Relaxed structures from a DFT study of interstitial Cu at the Ga core of the 90° Shockley partial in GaAs (F-43m)

They can include metastable forms and reference structures, such as a clean host or a free molecule. Learned potentials proposed many of the starting structures, and made any amorphous part.

The defect in the dipole's cell (As288CuGa288, charge +1), relaxed in r2SCAN:
577
Lattice="19.6274 -19.6999 0.0151 21.968 19.6999 -0.0305 0 0 16.0337" pbc="T T T"
As 20.428 -16.823 0.011
Ga 22.717 -15.992 0.014
As 15.681 -13.531 0.01
As 22.622 -13.536 0.009
Ga 18.001 -12.708 0.012
Ga 24.902 -12.675 0.005
As 10.981 -10.256 0.022
As 17.97 -10.248 0.007
As 24.878 -10.234 0.001
Ga 20.289 -9.433 0.006
As 20.325 -6.974 0.004
As 27.202 -6.994 -0.001
Ga 22.642 -6.152 0.001
Ga 29.504 -6.202 0.019
Ga 8.583 -6.149 0.018
As 8.485 -3.695 0.021
As 22.764 -3.692 -0.002
As 29.561 -3.745 0.012
Ga 3.802 -2.867 0.015
Ga 18.194 -2.866 -0.004
Ga 1.092 0.418 0.022
As 35.445 2.827 0.003
As 21.149 2.873 -0.006
As 14.408 3.055 -0.002
Ga 23.479 3.708 -0.008
Ga 37.756 3.712 -0.012
Ga 16.689 3.787 0.006
As 30.603 6.104 0.031
As 16.731 6.214 0.007
As 23.585 6.162 -0.003
Ga 19.024 7.008 -0.002
Ga 25.914 6.973 0.002
Ga 32.94 6.955 0
As 12.136 9.419 -0.008
As 19.032 9.45 0.003
As 25.945 9.432 -0.001
Ga 14.433 10.211 0.029
Ga 28.269 10.249 0.011
Ga 21.328 10.271 -0.006
As 21.281 12.724 -0.01
As 28.235 12.711 -0.005
Ga 16.688 13.467 -0.009
Ga 23.583 13.544 -0.012
As 23.468 15.999 -0.022
Ga 18.846 16.8 -0.02
As 3.432 -0.417 0.08
Ga 7.813 0.434 0.059
Ga 30.588 3.618 0.085
As 14.404 12.648 0.07
Ga 31.87 -3.017 0.215
Ga 13.924 0.679 0.19
As 32.427 -0.627 0.724
Ga 11.489 0.59 1.432
As 34.72 -0.615 1.741
Ga 12.178 -6.086 1.95
As 12.246 -3.605 1.871
As 28.79 -0.476 1.948
Ga 24.329 0.426 1.93
As 10.967 2.953 1.932
As 16.981 -16.815 2.012
Ga 19.284 -15.982 2.017
As 19.17 -13.53 2.013
As 26.045 -13.5 1.993
Ga 14.473 -12.746 2.016
Ga 21.475 -12.712 2.012
As 14.468 -10.264 2.009
As 21.44 -10.258 2.007
As 28.307 -10.255 1.994
Ga 30.616 -9.504 2.005
Ga 9.816 -9.401 2.031
Ga 16.802 -9.433 2.014
Ga 23.741 -9.432 2.009
As 30.605 -7.078 2.01
As 16.841 -6.963 2.015
As 23.769 -6.981 2.005
As 9.824 -6.91 2.018
Ga 19.179 -6.151 2.009
Ga 26.074 -6.178 2.001
As 5.016 -3.673 2.027
As 19.307 -3.69 2.012
As 26.166 -3.72 1.997
Ga 35.103 -3.034 2.008
Ga 21.645 -2.858 1.999
Ga 28.469 -2.934 2.012
Ga 14.674 -2.81 1.966
As 15.147 -0.376 2.017
As 21.973 -0.41 1.979
Ga 17.468 0.427 2.001
Ga 39.265 0.433 1.972
As 4.236 2.874 2.001
As 17.73 2.879 2.007
As 24.641 2.872 1.986
Ga 34.156 3.574 2.009
Ga 20.036 3.704 2.004
Ga 27.013 3.669 1.997
Ga 6.487 3.763 1.973
Ga 13.228 3.824 1.977
As 27.09 6.137 2
As 34.103 6.074 1.995
As 13.274 6.242 2.008
As 20.136 6.158 2.003
Ga 29.438 6.94 2.041
Ga 8.702 7.017 1.958
Ga 15.581 6.99 2.012
Ga 22.443 6.989 2.003
As 15.583 9.424 2.028
As 22.474 9.447 2.001
As 29.462 9.426 2.015
Ga 17.874 10.244 2.009
Ga 24.788 10.27 2.002
As 17.831 12.69 2.007
As 24.758 12.731 1.996
Ga 20.115 13.525 1.996
Ga 27.075 13.564 2.002
As 20.001 15.978 1.984
Ga 22.28 16.817 1.981
As 21.95 19.273 1.987
Ga 32.89 -6.301 2.116
Ga 7.334 -2.802 2.063
Ga 4.624 0.425 2.07
As 31.71 2.771 2.138
As 32.852 -3.871 2.24
As 7.007 -0.345 2.208
Ga 31.033 0.397 2.454
As 11.792 -0.396 3.675
Ga 11.174 -2.791 3.917
As 38.07 -0.429 3.914
Ga 27.645 0.405 3.902
Ga 35.688 0.416 3.879
As 20.438 -16.822 4.019
Ga 22.729 -15.991 4.024
As 15.678 -13.542 4.016
As 22.618 -13.542 4.017
Ga 18 -12.716 4.016
Ga 24.908 -12.718 4.014
As 10.983 -10.266 4.028
As 17.972 -10.257 4.013
As 24.865 -10.274 4.01
Ga 27.16 -9.478 4.003
Ga 13.307 -9.397 4.008
Ga 20.291 -9.439 4.012
As 20.328 -6.982 4.008
As 27.158 -7.046 4.007
As 13.327 -6.909 3.988
Ga 29.466 -6.334 4.013
Ga 22.641 -6.154 4.007
Ga 15.679 -6.106 4.012
Ga 8.669 -6.013 4.028
As 29.458 -3.919 4.001
As 36.234 -3.767 4.032
As 22.76 -3.699 4.001
As 15.775 -3.633 4.018
As 8.688 -3.501 4.032
Ga 3.777 -2.879 4.02
Ga 25.075 -2.879 3.998
Ga 18.161 -2.845 4.009
As 3.431 -0.424 4.022
As 18.5 -0.399 4.046
As 25.347 -0.425 3.97
Ga 1.116 0.423 3.997
Ga 14.077 0.427 4.05
Ga 20.861 0.424 4.007
As 28.151 2.827 4.024
As 14.297 2.888 3.966
As 21.162 2.873 4.003
As 35.416 2.858 3.996
As 7.572 3.003 3.997
Ga 16.597 3.696 4.005
Ga 23.494 3.703 3.995
Ga 37.754 3.7 3.979
Ga 9.849 3.822 3.96
As 16.688 6.146 4.013
As 9.848 6.246 3.955
As 23.6 6.165 4.001
Ga 32.942 6.941 4.009
Ga 12.14 7.025 4.009
Ga 18.989 6.966 4.006
Ga 25.93 6.987 4.002
As 12.131 9.449 4.012
As 19.013 9.417 4.007
As 25.971 9.457 4.001
Ga 14.441 10.198 4.04
Ga 21.311 10.252 4.005
Ga 28.301 10.297 4.01
As 21.27 12.707 4
As 28.303 12.782 4
Ga 16.687 13.483 4.019
Ga 23.57 13.531 3.997
As 23.45 15.986 3.987
Ga 18.848 16.819 3.98
Ga 30.571 3.61 4.133
As 30.598 6.096 4.073
As 14.422 12.626 4.08
Ga 31.667 -3.043 4.244
Ga 8.06 0.613 4.283
As 31.151 -0.639 4.771
Ga 10.297 0.602 5.32
As 28.849 -0.624 5.761
As 34.773 -0.48 5.927
Ga 39.243 0.421 5.928
As 10.947 2.917 5.917
As 16.96 -16.823 6.017
Ga 19.272 -15.994 6.022
As 19.161 -13.539 6.023
As 26.044 -13.502 6.031
Ga 14.51 -12.704 6.02
Ga 21.469 -12.721 6.023
As 21.432 -10.266 6.019
As 28.309 -10.258 6.009
As 14.487 -10.237 6.008
Ga 30.61 -9.482 6.033
Ga 9.818 -9.398 6.03
Ga 16.816 -9.42 6.013
Ga 23.733 -9.444 6.014
As 30.602 -7.053 6.04
As 16.852 -6.958 6.004
As 23.755 -6.995 6.014
As 9.826 -6.905 6.029
Ga 26.061 -6.209 6.015
Ga 12.174 -6.062 6.008
Ga 19.187 -6.149 6.009
As 26.127 -3.762 6.012
As 4.995 -3.701 6.015
As 19.314 -3.692 6.002
As 12.228 -3.571 6.009
Ga 28.424 -3.028 5.986
Ga 21.651 -2.862 6.005
Ga 35.076 -2.944 6.018
Ga 7.298 -2.813 6.018
Ga 14.642 -2.783 6.049
As 21.978 -0.415 6.005
Ga 24.301 0.438 5.991
As 4.231 2.878 6.016
As 17.705 2.868 6.011
As 24.625 2.881 6.007
Ga 13.235 3.724 5.979
Ga 20.023 3.692 6.003
Ga 26.98 3.698 6.001
Ga 34.235 3.69 6.038
Ga 6.492 3.759 6.025
As 20.128 6.15 6.008
As 13.261 6.169 5.995
As 27.08 6.159 6.013
As 34.156 6.152 6.012
Ga 8.707 7.007 5.978
Ga 15.56 6.964 6.019
Ga 22.44 6.977 6.004
Ga 29.423 6.971 6.049
As 15.576 9.404 6.04
As 22.471 9.435 6.006
As 29.458 9.448 6.023
Ga 17.871 10.223 6.012
Ga 24.785 10.256 6.005
As 17.838 12.668 6.01
As 24.75 12.715 5.999
Ga 20.115 13.529 6.002
Ga 27.064 13.544 5.998
As 20.002 15.987 5.989
Ga 22.283 16.826 5.99
As 21.967 19.285 5.966
Ga 32.897 -6.29 6.094
As 6.746 -0.401 6.09
Ga 4.464 0.416 6.054
Ga 17.338 0.424 6.062
As 32.865 -3.857 6.173
As 14.947 -0.334 6.185
As 31.909 2.824 6.152
Ga 32.548 0.442 6.46
As 10.191 -0.4 7.622
Ga 10.809 -2.786 7.913
As 25.505 -0.422 7.932
Ga 27.899 0.418 7.895
Ga 35.926 0.391 7.882
Ga 9.873 3.771 7.932
As 20.431 -16.823 8.029
Ga 22.721 -15.993 8.03
As 15.681 -13.531 8.028
As 22.625 -13.538 8.028
Ga 18.001 -12.706 8.028
Ga 24.907 -12.679 8.023
As 10.982 -10.253 8.039
As 17.969 -10.246 8.023
As 24.879 -10.237 8.021
Ga 13.315 -9.419 8.014
Ga 20.289 -9.431 8.022
Ga 27.186 -9.447 8.017
As 20.323 -6.972 8.02
As 27.202 -6.998 8.022
As 13.356 -6.946 7.99
Ga 22.641 -6.151 8.018
Ga 29.503 -6.202 8.037
Ga 8.592 -6.123 8.034
Ga 15.703 -6.139 8.014
As 36.224 -3.794 8.005
As 8.498 -3.666 8.033
As 15.83 -3.681 8.007
As 22.763 -3.691 8.013
As 29.56 -3.745 8.029
Ga 3.804 -2.868 8.031
Ga 18.192 -2.866 8.012
Ga 25.083 -2.864 8.008
As 18.539 -0.422 8.008
As 38.22 -0.437 7.965
Ga 1.097 0.417 8.037
Ga 20.86 0.425 7.995
As 35.445 2.827 8.02
As 7.631 2.879 8.002
As 21.149 2.872 8.01
As 28.188 2.856 7.982
As 14.37 3.003 8.007
Ga 23.479 3.709 8.008
Ga 37.757 3.712 8.005
Ga 16.653 3.757 8.015
As 30.604 6.105 8.047
As 9.847 6.201 7.971
As 16.717 6.189 8.022
As 23.587 6.163 8.013
Ga 12.142 6.984 7.995
Ga 19.011 6.995 8.014
Ga 25.916 6.976 8.018
Ga 32.94 6.957 8.017
As 12.134 9.413 8.006
As 19.025 9.44 8.019
As 25.948 9.436 8.015
Ga 14.431 10.207 8.043
Ga 21.322 10.266 8.01
Ga 28.273 10.258 8.027
As 21.279 12.72 8.007
As 28.244 12.722 8.011
Ga 16.686 13.465 8.008
Ga 23.581 13.543 8.004
As 23.469 15.998 7.995
Ga 18.845 16.799 7.996
As 3.438 -0.417 8.089
Ga 7.907 0.402 8.066
Ga 30.588 3.619 8.102
As 14.403 12.645 8.086
Ga 31.869 -3.017 8.232
Ga 13.904 0.62 8.264
As 32.426 -0.627 8.741
Ga 11.658 0.592 9.28
As 34.719 -0.616 9.758
As 12.241 -3.576 9.866
Ga 24.334 0.427 9.944
As 10.995 2.91 9.901
As 16.981 -16.815 10.028
Ga 19.284 -15.982 10.032
As 19.17 -13.53 10.029
As 26.051 -13.508 10.013
Ga 14.473 -12.745 10.033
Ga 21.474 -12.711 10.027
As 14.468 -10.262 10.026
As 21.439 -10.257 10.024
As 28.313 -10.277 10.017
Ga 30.615 -9.507 10.019
Ga 9.817 -9.393 10.046
Ga 16.802 -9.432 10.03
Ga 23.74 -9.432 10.025
As 30.604 -7.081 10.025
As 16.841 -6.963 10.032
As 23.768 -6.98 10.022
As 9.828 -6.9 10.033
Ga 19.178 -6.151 10.026
Ga 26.073 -6.176 10.019
Ga 12.178 -6.059 9.958
As 5.018 -3.674 10.043
As 19.307 -3.69 10.028
As 26.165 -3.719 10.014
Ga 35.102 -3.035 10.024
Ga 21.645 -2.857 10.015
Ga 28.468 -2.933 10.029
Ga 14.684 -2.807 9.991
As 28.788 -0.476 9.964
As 21.98 -0.41 9.992
Ga 17.508 0.418 10.037
Ga 39.265 0.432 9.987
As 4.239 2.872 10.021
As 17.727 2.873 10.017
As 24.643 2.873 10.002
Ga 34.155 3.574 10.025
Ga 20.031 3.703 10.017
Ga 27.014 3.671 10.013
Ga 6.491 3.755 9.976
Ga 13.228 3.827 9.985
As 27.092 6.139 10.016
As 34.102 6.074 10.011
As 13.277 6.242 10.018
As 20.135 6.157 10.018
Ga 8.717 6.987 9.984
Ga 15.582 6.99 10.026
Ga 22.442 6.989 10.018
As 15.583 9.423 10.042
As 22.474 9.446 10.017
As 29.464 9.43 10.031
Ga 17.873 10.243 10.024
Ga 24.788 10.27 10.017
As 17.831 12.689 10.023
As 24.759 12.731 10.012
Ga 20.115 13.524 10.012
Ga 27.076 13.565 10.018
As 20.001 15.977 10
Ga 22.28 16.816 9.997
As 21.95 19.272 9.999
Ga 32.889 -6.303 10.132
Ga 7.338 -2.807 10.079
As 15.215 -0.395 10.06
Ga 4.627 0.423 10.076
Ga 29.439 6.943 10.057
As 7.011 -0.352 10.198
As 31.709 2.771 10.154
As 32.851 -3.872 10.256
Ga 31.032 0.397 10.47
As 11.77 -0.381 11.615
Ga 11.185 -2.77 11.927
As 38.07 -0.429 11.93
Ga 27.646 0.405 11.919
Ga 35.688 0.415 11.895
Ga 9.882 3.739 11.926
As 20.437 -16.822 12.035
Ga 22.727 -15.99 12.039
As 15.677 -13.542 12.032
As 22.617 -13.541 12.033
Ga 17.999 -12.716 12.031
Ga 24.907 -12.719 12.026
As 10.983 -10.264 12.042
As 17.971 -10.257 12.029
As 24.866 -10.275 12.026
Ga 27.162 -9.483 12.018
Ga 13.306 -9.392 12.022
Ga 20.29 -9.439 12.028
As 20.327 -6.981 12.025
As 27.159 -7.049 12.023
As 13.325 -6.902 11.998
Ga 29.466 -6.335 12.029
Ga 22.64 -6.153 12.023
Ga 15.681 -6.11 12.034
Ga 8.67 -6.012 12.044
As 29.458 -3.92 12.017
As 36.233 -3.767 12.048
As 22.76 -3.698 12.017
As 15.779 -3.641 12.04
As 8.695 -3.5 12.047
Ga 3.777 -2.881 12.035
Ga 25.075 -2.876 12.014
Ga 18.165 -2.847 12.03
As 3.427 -0.426 12.028
As 25.347 -0.423 11.988
Ga 1.112 0.423 12.009
Ga 14.065 0.415 12.041
Ga 20.888 0.425 12.029
As 28.152 2.828 12.04
As 14.301 2.885 11.975
As 21.165 2.876 12.016
As 35.415 2.858 12.013
As 7.576 3.006 12.02
Ga 16.6 3.694 12.015
Ga 23.496 3.706 12.01
Ga 37.753 3.7 11.995
As 16.691 6.147 12.027
As 9.867 6.186 11.983
As 23.602 6.166 12.016
Ga 32.942 6.942 12.025
Ga 12.144 7.022 12.018
Ga 18.991 6.967 12.021
Ga 25.931 6.988 12.018
As 12.128 9.446 12.026
As 19.015 9.418 12.023
As 25.971 9.458 12.017
Ga 21.312 10.252 12.021
Ga 28.302 10.297 12.027
As 21.27 12.707 12.016
As 28.304 12.782 12.016
Ga 16.687 13.483 12.035
Ga 23.57 13.531 12.013
As 23.45 15.985 12.003
Ga 18.847 16.819 11.996
As 18.541 -0.405 12.072
Ga 30.571 3.611 12.149
As 30.598 6.097 12.089
Ga 14.44 10.196 12.054
As 14.42 12.624 12.095
Ga 31.667 -3.044 12.26
Ga 7.955 0.613 12.292
As 31.151 -0.64 12.787
Ga 10.211 0.524 13.237
As 28.849 -0.624 13.778
As 34.774 -0.481 13.943
Ga 39.243 0.421 13.944
As 16.958 -16.824 14.033
Ga 19.269 -15.994 14.038
As 19.16 -13.539 14.039
As 26.043 -13.497 14.046
Ga 14.51 -12.703 14.036
Ga 21.467 -12.721 14.039
As 21.431 -10.266 14.035
As 28.313 -10.269 14.02
As 14.486 -10.236 14.022
Ga 30.611 -9.484 14.048
Ga 9.818 -9.401 14.046
Ga 16.817 -9.423 14.031
Ga 23.732 -9.443 14.028
As 16.854 -6.962 14.024
As 23.755 -6.994 14.029
As 9.827 -6.909 14.045
Ga 19.188 -6.151 14.028
Ga 26.06 -6.206 14.028
Ga 12.175 -6.065 14.022
As 26.126 -3.76 14.026
As 4.991 -3.705 14.032
As 19.317 -3.695 14.022
As 12.23 -3.573 14.021
Ga 28.424 -3.028 14.002
Ga 21.654 -2.862 14.024
Ga 35.076 -2.944 14.034
Ga 7.301 -2.833 14.031
As 21.988 -0.415 14.031
Ga 24.308 0.438 14.013
As 4.229 2.88 14.032
As 11.014 2.935 13.975
As 17.711 2.878 14.027
As 24.625 2.883 14.024
Ga 20.029 3.695 14.017
Ga 26.98 3.698 14.018
Ga 6.487 3.769 14.044
Ga 13.297 3.784 13.989
As 13.282 6.213 14.012
As 20.132 6.153 14.025
As 27.08 6.159 14.03
As 34.156 6.152 14.028
Ga 8.713 6.992 13.986
Ga 15.583 6.986 14.034
Ga 22.442 6.979 14.02
As 22.472 9.436 14.023
As 29.457 9.446 14.039
Ga 17.879 10.233 14.028
Ga 24.786 10.256 14.021
As 17.841 12.675 14.027
As 24.748 12.714 14.015
Ga 20.118 13.534 14.018
Ga 27.062 13.539 14.013
As 20.003 15.99 14.006
Ga 22.284 16.827 14.006
As 21.968 19.287 13.981
As 30.602 -7.055 14.056
Ga 32.898 -6.291 14.11
Ga 14.645 -2.785 14.067
As 6.708 -0.419 14.113
Ga 4.432 0.417 14.068
Ga 17.363 0.434 14.063
Ga 34.235 3.69 14.055
Ga 29.423 6.97 14.065
As 15.584 9.42 14.056
As 32.865 -3.858 14.189
As 14.971 -0.331 14.169
As 31.909 2.824 14.168
Ga 32.548 0.442 14.476
Cu 11.811 0.898 15.06
As 10.061 -0.533 15.728
Ga 27.9 0.417 15.914
Ga 35.927 0.391 15.899
Ga 13.315 -9.423 16.031
Ga 27.184 -9.442 16.023
As 13.356 -6.95 16.006
Ga 15.703 -6.141 16.032
As 36.225 -3.793 16.022
As 15.831 -3.681 16.024
Ga 10.82 -2.883 15.961
Ga 25.084 -2.865 16.026
As 18.531 -0.42 16.025
As 25.508 -0.423 15.954
As 38.222 -0.436 15.982
Ga 20.856 0.425 16.015
As 7.634 2.902 16.019
As 28.188 2.856 15.999
Ga 9.881 3.789 15.972
As 9.848 6.216 15.992
Ga 12.147 6.992 16.019
